Relaxed structures: Gd6BiO12

One point defect at a time was put into Gd6BiO12: O vacancy (next to 1 Bi); O interstitial; Cu interstitial. The perfect cell has 38 atoms. Its lattice was held, and the atoms relaxed.

Gd6BiO12 (R-3), spin-polarized, relaxed in PBEsol:
{"group": "R-3", "cell": {"a": 9.957, "c": 9.413}, "sites": [["Bi", "3a", 0, 0, 0], ["Gd", "18f", 0.0457, 0.7889, 0.6484], ["O", "18f", 0.0346, 0.8122, 0.3998], ["O", "18f", 0.0426, 0.8402, 0.8889]]}

Gd6BiO12 (R-3), spin-polarized, relaxed in r2SCAN:
{"group": "R-3", "cell": {"a": 10.024, "c": 9.479}, "sites": [["Bi", "3a", 0, 0, 0], ["Gd", "18f", 0.0463, 0.7893, 0.6489], ["O", "18f", 0.0349, 0.8124, 0.3997], ["O", "18f", 0.0418, 0.8418, 0.8891]]}

A neutral O vacancy (next to 1 Bi) in Gd6BiO12 (R-3), 38-atom cell, spin-polarized, relaxed in PBEsol:
37
Lattice="0 -5.7488 -6.2752 4.9786 -2.8744 6.2752 -4.9786 -2.8744 6.2752" pbc="T T T"
O 1.288 -7.326 -2.522
O -2.052 -6.015 -2.514
O 0.75 -3.801 -2.488
O -0.806 -7.801 -0.731
O 1.994 -5.472 -0.58
O -1.266 -4.157 -0.621
Gd 1.5 -7.639 -0.252
Gd -2.316 -6.139 -0.204
Gd 0.831 -3.523 -0.208
O -0.5 -1.742 0.984
O -3.167 -8.188 1.1
O 3.794 -7.291 1.052
O 1.221 -7.202 2.017
O -1.8 -5.984 2.191
O 0.402 -3.961 2.258
Gd 0.874 -9.378 2.922
Gd -3.641 -4.687 2.879
Bi 0.096 -5.869 3.035
Gd 2.617 -3.238 2.961
Gd 3.515 -6.805 3.335
Gd -0.811 -2.019 3.259
Gd -2.67 -8.211 3.39
O -0.612 -7.39 4.244
O 1.771 -5.389 4.177
O 0.598 -9.752 5.189
O -3.582 -4.217 5.192
O 3.23 -3.267 5.183
Bi -4.925 -2.861 6.238
Gd -0.872 -7.971 6.482
Gd 2.344 -5.42 6.47
Gd -1.519 -3.907 6.644
O 1.255 -7.398 6.878
O -2.076 -6.03 6.931
O 0.757 -3.9 6.893
O -0.826 -7.663 8.768
O 2.12 -5.502 8.8
O -1.275 -4.095 8.833

A neutral O vacancy (next to 1 Bi) in Gd6BiO12 (R-3), 38-atom cell, spin-polarized, relaxed in r2SCAN:
37
Lattice="0 -5.7875 -6.3196 5.0122 -2.8938 6.3196 -5.0122 -2.8938 6.3196" pbc="T T T"
O 1.297 -7.377 -2.541
O -2.067 -6.053 -2.536
O 0.761 -3.827 -2.506
O -0.816 -7.856 -0.738
O 2.009 -5.511 -0.58
O -1.271 -4.185 -0.624
Gd 1.511 -7.69 -0.252
Gd -2.332 -6.181 -0.206
Gd 0.835 -3.547 -0.207
O -0.501 -1.735 0.988
O -3.209 -8.251 1.107
O 3.835 -7.351 1.057
O 1.204 -7.243 2.029
O -1.79 -6.016 2.21
O 0.405 -4.007 2.285
O -2.873 -2.651 2.543
Gd 0.882 -9.448 2.944
Gd -3.666 -4.717 2.9
Gd 2.641 -3.258 2.987
Bi 0.099 -5.911 3.056
Gd -0.814 -2.029 3.275
Gd -2.689 -8.266 3.414
Gd 3.545 -6.854 3.355
O 1.767 -5.444 4.2
O -0.616 -7.412 4.275
O 0.599 -9.84 5.226
O -3.625 -4.23 5.231
O 3.27 -3.281 5.221
Bi -4.96 -2.879 6.283
Gd -0.877 -8.021 6.526
Gd 2.358 -5.46 6.511
Gd -1.531 -3.93 6.693
O 1.262 -7.453 6.925
O 0.766 -3.929 6.938
O -2.092 -6.065 6.981
O -0.834 -7.714 8.831
O -1.28 -4.117 8.898

A neutral O interstitial in Gd6BiO12 (R-3), 38-atom cell, spin-polarized, relaxed in PBEsol:
39
Lattice="0 -5.7488 -6.2752 4.9786 -2.8744 6.2752 -4.9786 -2.8744 6.2752" pbc="T T T"
O 1.244 -7.312 -2.526
O -2.08 -6.008 -2.486
O 0.716 -3.804 -2.488
O -0.825 -7.714 -0.665
O 2.13 -5.401 -0.662
O -1.315 -4.113 -0.663
Gd 1.439 -7.485 -0.222
Gd 0.966 -3.459 -0.159
Gd -2.471 -6.295 -0.138
O -0.544 -5.106 -0.082
O -3.236 -8.239 1.026
O 3.739 -7.226 1.022
O -0.623 -1.752 1.007
O 1.199 -7.065 2.039
O -1.861 -6.141 2.128
O 0.624 -3.924 2.135
Gd -3.497 -4.669 2.946
Gd 0.8 -9.231 2.95
Gd 2.664 -3.212 2.974
Bi -0.006 -5.709 3.113
Gd 3.448 -6.787 3.198
Gd -2.662 -8.186 3.307
Gd -0.852 -2.183 3.299
O -0.554 -7.458 4.162
O 1.814 -5.42 4.193
O -1.235 -4.357 4.162
O 0.476 -9.77 5.182
O -3.757 -4.19 5.205
O 3.101 -3.221 5.238
Bi 4.918 -2.882 6.246
Gd -0.8 -7.931 6.418
Gd -1.506 -3.908 6.444
Gd 2.243 -5.267 6.47
O 1.306 -7.363 6.876
O -1.978 -6.011 6.895
O 0.743 -3.777 6.891
O -0.773 -7.642 8.766
O 2.007 -5.415 8.767
O -1.304 -4.076 8.773

A neutral O interstitial in Gd6BiO12 (R-3), 38-atom cell, spin-polarized, relaxed in r2SCAN:
39
Lattice="0 -5.7875 -6.3196 5.0122 -2.8938 6.3196 -5.0122 -2.8938 6.3196" pbc="T T T"
O 1.254 -7.364 -2.548
O -2.094 -6.04 -2.495
O 0.71 -3.828 -2.503
O -0.831 -7.756 -0.673
O 2.133 -5.432 -0.671
O -1.301 -4.156 -0.651
Gd 1.451 -7.533 -0.225
Gd 0.991 -3.47 -0.155
Gd -2.507 -6.359 -0.136
O -0.562 -5.126 -0.058
O -3.284 -8.301 1.032
O 3.775 -7.292 1.024
O -0.626 -1.75 1.008
O 1.192 -7.097 2.053
O -1.849 -6.172 2.138
O 0.628 -3.978 2.147
Gd 0.802 -9.293 2.974
Gd -3.516 -4.695 2.964
Gd 2.686 -3.232 2.996
Bi -0.003 -5.75 3.141
Gd 3.461 -6.835 3.201
Gd -2.684 -8.24 3.328
Gd -0.856 -2.198 3.321
O -0.555 -7.49 4.19
O 1.812 -5.47 4.224
O -1.222 -4.401 4.193
O 0.471 -9.862 5.219
O -3.795 -4.207 5.243
O 3.141 -3.24 5.272
Bi 4.946 -2.907 6.287
Gd -0.804 -7.984 6.457
Gd 2.245 -5.295 6.516
Gd -1.509 -3.931 6.492
O 1.325 -7.412 6.917
O -1.984 -6.048 6.943
O 0.751 -3.799 6.941
O -0.777 -7.695 8.827
O 2.019 -5.452 8.833
O -1.312 -4.099 8.838

A neutral Cu interstitial in Gd6BiO12 (R-3), 38-atom cell, spin-polarized, relaxed in PBEsol:
{"group": "R-3", "cell": {"a": 9.957, "c": 18.826}, "sites": [["Bi", "6c", 0, 0, 0.2507], ["Cu", "3a", 0, 0, 0], ["Gd", "18f", 0.0375, 0.7866, 0.4263], ["Gd", "18f", 0.0504, 0.7813, 0.9228], ["O", "18f", 0.0288, 0.8098, 0.5502], ["O", "18f", 0.0366, 0.8273, 0.0505], ["O", "18f", 0.043, 0.8384, 0.8041], ["O", "18f", 0.043, 0.843, 0.3071]]}

A neutral Cu interstitial in Gd6BiO12 (R-3), 38-atom cell, spin-polarized, relaxed in r2SCAN:
{"group": "R-3", "cell": {"a": 10.024, "c": 18.959}, "sites": [["Bi", "6c", 0, 0, 0.2509], ["Cu", "3a", 0, 0, 0], ["Gd", "18f", 0.037, 0.7867, 0.4262], ["Gd", "18f", 0.0509, 0.7812, 0.9224], ["O", "18f", 0.0285, 0.8094, 0.5503], ["O", "18f", 0.0361, 0.8288, 0.0506], ["O", "18f", 0.0414, 0.844, 0.3072], ["O", "18f", 0.0422, 0.8398, 0.8038]]}
